Relaxed surfaces of KSr2YPtZn3 (Cm)

Miller indices refer to the conventional cell with roughly a = 23.1 Å, b = 4.4 Å, c = 15.2 Å, beta = 90.5°. A slab's termination, or an adsorbate's site, needn't be the most stable one. Unless it was free, the lattice is the bulk crystal's, which may come from another functional.

A (001) slab (3 K, 3 Pt, 6 Sr, 3 Y and 9 Zn atoms), relaxed in r2SCAN+rVV10 with the first 12 atoms held:
24
Lattice="4.4503 0 0 -2.2251 11.5431 0 0 0 26.9028" pbc="T T F"
Sr 0 2.52 11.727
Sr 0 10.322 11.748
Sr 2.225 6.422 11.764
Zn 2.225 3.832 13.643
Pt 0 5.132 13.712
Zn 0 0.021 13.814
Pt 2.225 1.298 13.764
Zn 0 7.732 13.919
Zn 2.225 8.963 13.95
Y 0 2.694 15.409
Y 2.225 6.239 15.4
Y 0 10.383 15.397
K 2.225 3.86 7.898
K 2.225 11.535 7.912
K 0 7.706 7.976
Zn 0.002 7.752 16.926
Zn 2.225 8.979 16.897
Zn 0.001 0.017 17.074
Zn 2.224 1.306 17.067
Pt 2.226 3.883 17.177
Zn 0 5.2 17.159
Sr 0 2.641 19.076
Sr 2.226 6.449 19.095
Sr 0.001 10.239 19.09

A (001) slab (3 K, 3 Pt, 6 Sr, 3 Y and 9 Zn atoms), relaxed in r2SCAN+rVV10 with the first 12 atoms held:
24
Lattice="4.4503 0 0 -2.2251 11.5431 0 0 0 26.8929" pbc="T T F"
Y 0 10.417 11.45
Y 0 2.728 11.462
Y 2.225 6.272 11.453
Zn 2.225 9.009 12.937
Zn 0 7.786 12.976
Zn 0 0.053 13.099
Zn 2.225 1.34 13.098
Pt 2.225 3.914 13.197
Zn 0 5.232 13.196
Sr 0 2.675 15.152
Sr 2.225 6.463 15.176
Sr 0 10.281 15.165
Sr -0.001 2.544 7.807
Sr 2.224 6.467 7.84
Sr 0 10.342 7.828
Zn 2.226 3.864 9.685
Pt 0 5.165 9.722
Pt 2.224 1.325 9.752
Zn 0 0.051 9.857
Zn 0.002 7.766 9.956
Zn 2.225 9.002 9.995
K 0 0.059 18.929
K 2.225 3.908 19.012
K 0 7.744 18.966

A (31-2) slab (9 K, 9 Pt, 18 Sr, 9 Y and 27 Zn atoms), relaxed in r2SCAN+rVV10 with the first 26 atoms held:
72
Lattice="13.3344 0 0 -4.4849 17.0639 0 0 0 25.5941" pbc="T T F"
Zn -0.025 8.706 10.935
Y 2.059 10.818 11.219
Y -2.124 10.894 11.351
Y 6.76 10.882 11.353
Zn 8.895 12.909 11.713
Zn 0.044 13.007 11.689
Zn 4.428 12.759 11.774
Pt -2.211 13.578 12.819
Sr 2.217 7.612 12.94
Sr 11.06 7.567 12.932
Zn 2.255 13.387 12.929
Zn 6.667 13.487 12.857
Sr 6.708 7.61 12.97
Zn 4.417 10.138 13.09
Sr -0.004 15.919 13.066
Sr 4.415 15.903 13.058
Sr 8.937 15.912 13.104
Pt -0.014 9.928 13.205
Pt 8.888 9.978 13.188
K 0.011 3.505 13.583
K 4.464 3.524 13.579
K 8.895 3.48 13.592
Zn 6.669 10.603 14.314
Zn 2.237 10.7 14.273
Zn -2.253 10.441 14.375
Y -0.169 12.553 14.659
Y 4.176 9.231 7.946
Y 9.165 9.258 7.956
Y 0.007 9.395 8.135
Zn 2.238 11.4 8.24
Zn -2.211 11.398 8.312
Zn 6.668 10.905 8.398
Sr 0.006 5.96 9.422
Zn 6.67 8.38 9.435
Zn 8.87 11.776 9.399
Pt 0.02 11.911 9.396
Zn 4.476 11.688 9.47
Sr 8.994 5.949 9.612
Pt 11.14 8.237 9.643
Sr 6.63 14.141 9.611
Sr 4.341 5.984 9.678
Pt 2.183 8.247 9.663
Sr 2.224 14.237 9.661
Sr -2.176 14.27 9.755
K 11.124 1.623 9.944
K 2.234 1.743 9.912
K 6.679 1.749 9.965
Zn 8.896 8.901 10.823
Zn 4.476 8.979 10.822
Y 8.989 12.566 14.58
Y 4.491 12.607 14.702
Zn 2.196 14.625 15.146
Zn -2.18 14.533 15.316
Zn 6.629 14.487 15.286
Pt 8.889 15.237 16.083
Zn 4.355 15.256 16.241
Zn 0.065 15.267 16.261
Pt 6.74 11.992 16.43
Sr -0.029 9.528 16.453
Pt -2.283 11.899 16.474
Sr 6.698 0.505 16.585
Sr 8.845 9.617 16.559
Sr 4.535 9.667 16.622
Zn 2.189 12.414 16.585
Sr 2.129 0.233 16.812
Sr 11.244 0.204 16.77
K 2.25 5.338 17.119
K 6.668 5.412 17.126
K 11.119 5.218 17.158
Zn 8.898 13.058 17.445
Zn -0.267 13.043 17.501
Zn 4.724 13.069 17.535

A (511) slab (12 K, 12 Pt, 24 Sr, 12 Y and 36 Zn atoms), relaxed in r2SCAN+rVV10 with the first 37 atoms held:
96
Lattice="15.8706 0 0 -3.0953 15.7304 0 0 0 28.787" pbc="T T F"
Zn 5.333 12.987 12.016
Pt 10.256 4.494 12.361
Sr 10.908 11.568 12.39
K -0.595 9.913 12.501
Zn 8.149 13.532 12.632
Zn 4.682 15.336 12.741
Y 7.97 6.488 12.764
Sr 5.087 1.612 12.972
Pt 5.769 8.653 13.042
Zn 10.661 0.158 13.377
Sr 11.512 7.224 13.493
Y 8.578 2.433 13.601
K 0.047 5.638 13.556
Zn 8.919 9.267 13.728
Zn 5.197 11.051 13.754
Sr 2.592 13.024 14.049
Pt 6.335 4.378 14.067
Zn 8.299 11.663 14.422
Sr 12.15 2.996 14.502
K 0.68 1.358 14.612
Zn 5.648 6.77 14.738
Zn 9.629 4.977 14.824
Y 6.094 13.669 14.847
Sr 3.188 8.823 15.017
Zn 7.18 0.158 15.151
Pt 9.009 7.396 15.496
Sr 9.66 14.47 15.524
K -1.843 12.815 15.636
Zn 9.996 0.703 15.767
Zn 6.529 2.508 15.875
Y 6.722 9.39 15.899
Sr 3.839 4.514 16.106
Pt 4.522 11.556 16.177
Zn 9.413 3.06 16.512
Sr 10.264 10.126 16.627
Y 7.33 5.335 16.736
K -1.201 8.54 16.691
Sr 5.026 7.169 7.972
K 0.386 11.208 8.076
Zn 8.81 14.959 8.566
Y 8.61 7.546 8.709
Sr 5.704 2.974 8.842
Zn 6.758 10.011 8.92
K 0.653 6.948 9.259
Pt 11.47 1.565 9.441
Sr 12.14 8.766 9.401
Zn 9.258 10.528 9.421
Zn 6.13 12.476 9.634
Y 9.202 3.558 9.845
Pt 6.967 5.645 9.798
Sr 3.24 14.49 9.92
Zn 8.664 12.937 10.119
K 1.346 2.63 10.151
Sr 12.775 4.293 10.368
Y 6.632 15.435 10.527
Zn 10.337 6.335 10.606
Zn 6.484 8.083 10.653
Pt 7.5 1.494 10.936
Sr 3.867 10.138 10.901
Sr 13.365 0.053 11.337
Zn 9.534 8.708 11.276
K -1.152 14.081 11.26
Zn 6.848 3.89 11.631
Zn 10.942 2.1 11.817
Y 7.367 10.731 11.776
Sr 4.395 5.925 11.906
Zn 7.784 12.193 16.832
Zn 3.936 13.954 16.871
Pt 5.093 7.287 17.244
Sr 4.457 0.238 17.308
Zn 7.124 14.55 17.601
Sr 10.875 5.861 17.66
Zn 4.215 9.631 17.739
Y 7.963 0.852 17.901
K -0.604 4.209 17.924
Zn 8.378 7.861 17.943
Sr 1.943 11.826 18.235
Zn 6.053 3.132 18.465
Pt 7.869 10.297 18.597
Sr 11.428 1.613 18.738
Y 5.559 12.093 18.806
Zn 8.623 3.673 18.93
K 12.818 15.502 19.017
Zn 5.42 5.505 19.078
Sr 2.599 7.438 19.224
Pt 3.596 14.449 19.321
Zn 7.927 5.989 19.693
Y 6.04 8.502 19.734
Sr 8.98 12.941 19.757
Zn 6.08 14.874 20.002
Zn 6.067 1.053 20.054
Pt 3.825 10.267 20.11
K 13.591 10.951 20.142
Zn 8.617 1.688 20.521
Sr 9.612 8.786 20.661
Zn 3.599 12.626 21.039

A (31-1) slab (9 K, 9 Pt, 18 Sr, 9 Y and 27 Zn atoms), relaxed in r2SCAN+rVV10 with the first 24 atoms held:
72
Lattice="13.3344 0 0 -2.257 15.7093 0 0 0 26.0283" pbc="T T F"
Y 4.287 8.627 11.516
Y 0.104 8.672 11.661
Y 8.988 8.66 11.661
K 11.123 0.947 12.225
K 2.239 0.974 12.221
K 6.692 0.994 12.221
Sr -0.047 5.08 12.475
Sr 4.445 5.122 12.493
Sr 8.936 5.114 12.522
Zn 6.656 10.4 12.482
Zn 11.123 10.559 12.455
Zn 2.272 10.66 12.453
Zn 6.645 7.554 13.193
Pt 2.214 7.324 13.259
Pt 11.116 7.376 13.253
Zn 4.483 10.759 13.746
Zn 8.895 10.873 13.699
Pt 0.017 10.97 13.681
Sr 2.223 13.2 14.435
Sr 6.643 13.186 14.424
Zn -0.025 7.569 14.512
Zn 8.897 7.74 14.489
Zn 4.465 7.843 14.47
Sr 11.165 13.185 14.47
Y 6.364 7.789 8.005
Y 11.435 7.827 8.03
Y 2.225 7.909 8.267
K 2.214 15.517 8.255
K -2.224 15.626 8.322
K 8.914 0.075 8.371
Sr 2.235 4.246 8.707
Zn 4.459 9.897 8.729
Zn 8.895 9.327 8.787
Zn 0.02 9.908 8.796
Sr 11.209 4.215 8.887
Sr 6.567 4.225 8.963
Zn 8.894 6.64 9.239
Pt 0.037 6.417 9.452
Pt 4.4 6.424 9.474
Zn 6.704 9.869 10
Zn 11.096 9.991 9.951
Pt 2.249 10.132 9.968
Zn 11.119 6.834 10.722
Zn 6.706 6.906 10.739
Sr 8.854 12.263 10.661
Zn 2.193 6.563 10.839
Sr 4.466 12.341 10.754
Sr 0.042 12.361 10.858
Y 2.096 9.554 15.137
Y 11.21 9.582 15.173
Y 6.727 9.596 15.301
K 4.468 1.939 16.242
Zn 4.433 11.411 16.177
K 0.027 1.823 16.314
K 8.929 1.9 16.255
Sr 2.202 6.22 16.34
Zn 0.067 11.282 16.314
Zn 8.865 11.301 16.254
Sr 6.764 6.291 16.521
Sr 11.076 6.28 16.461
Pt -0.031 8.532 16.857
Pt 8.962 8.612 16.863
Zn 4.434 8.903 17.061
Pt 11.13 11.813 17.211
Zn 2.299 11.788 17.38
Zn 6.597 11.785 17.387
Zn 2.046 9.333 18.054
Zn 11.14 9.402 18.075
Zn 6.916 9.367 18.171
Sr 4.453 13.899 18.214
Sr 8.991 13.511 18.432
Sr -0.106 13.59 18.387

A (112) slab (9 K, 9 Pt, 18 Sr, 9 Y and 27 Zn atoms), relaxed in r2SCAN+rVV10 with the first 26 atoms held:
72
Lattice="11.7556 0 0 1.6517 17.566 0 0 0 26.8297" pbc="T T F"
Sr 5.12 16.098 11.47
Sr 4.159 7.541 11.57
K 5.067 2.926 11.735
Zn 10.907 9.949 11.84
Y 8.232 11.464 12.114
Zn 3.388 13.355 12.123
Zn 1.706 9.586 12.199
Pt 5.916 13.198 12.595
Sr 12.589 15.392 12.725
Sr 11.82 6.824 12.861
K 0.861 2.178 12.984
Pt 6.724 9.016 12.987
Zn 10.919 12.492 13.302
Y 4.33 10.718 13.432
Zn 9.277 8.951 13.517
Zn 1.704 12.389 13.807
Sr 8.419 14.674 13.999
Sr 7.569 6.117 14.123
K 8.433 1.491 14.272
Pt 2.538 8.334 14.278
Zn 5.026 7.99 14.634
Y 11.88 9.982 14.688
Zn 6.789 11.985 14.706
Zn 9.297 11.554 15.016
Sr 4.278 13.922 15.26
Sr 3.317 5.365 15.359
K 5.938 5.315 7.767
Sr 5.126 9.888 7.799
Zn 11.816 12.477 8.197
Zn 4.256 15.17 8.307
Y 8.824 13.418 8.414
Zn 2.652 12.187 8.523
Sr 13.354 17.238 8.746
K 1.55 4.538 8.96
Sr 1.015 9.162 9.003
Pt 6.673 15.158 8.976
Pt 7.589 11.066 9.315
Zn 11.591 14.679 9.354
Zn 10.148 11.109 9.681
Y 5.368 12.805 9.833
Zn 2.442 14.479 9.914
Sr 9.182 16.823 9.945
Sr 8.454 8.234 10.335
K 9.314 3.62 10.377
Pt 3.383 10.544 10.414
Zn 5.847 10.054 10.852
Y 12.712 12.151 10.976
Zn 7.709 14.246 11.053
Zn 10.135 13.71 11.195
K 4.172 0.822 15.648
Zn 10.077 7.796 15.665
Zn 0.765 7.307 15.836
Y 7.423 9.297 15.777
Zn 2.511 11.356 15.947
Pt 5.036 11.001 16.415
Sr 11.664 13.272 16.51
Sr 11.025 4.629 16.767
Pt 5.935 7.046 16.886
Y 3.207 8.64 17.011
Zn 10.098 10.286 17.099
K 1.696 17.428 17.073
Zn 8.557 6.827 17.425
Zn 12.584 10.39 17.639
Sr 7.532 12.276 17.829
Sr 6.774 4.324 17.894
Pt 1.759 6.276 17.864
K 8.975 16.787 18.203
Zn 5.876 9.316 18.278
Y 11.307 7.912 18.438
Zn 4.184 6.237 18.52
Zn 8.434 9.034 18.606
Sr 3.438 11.705 18.947
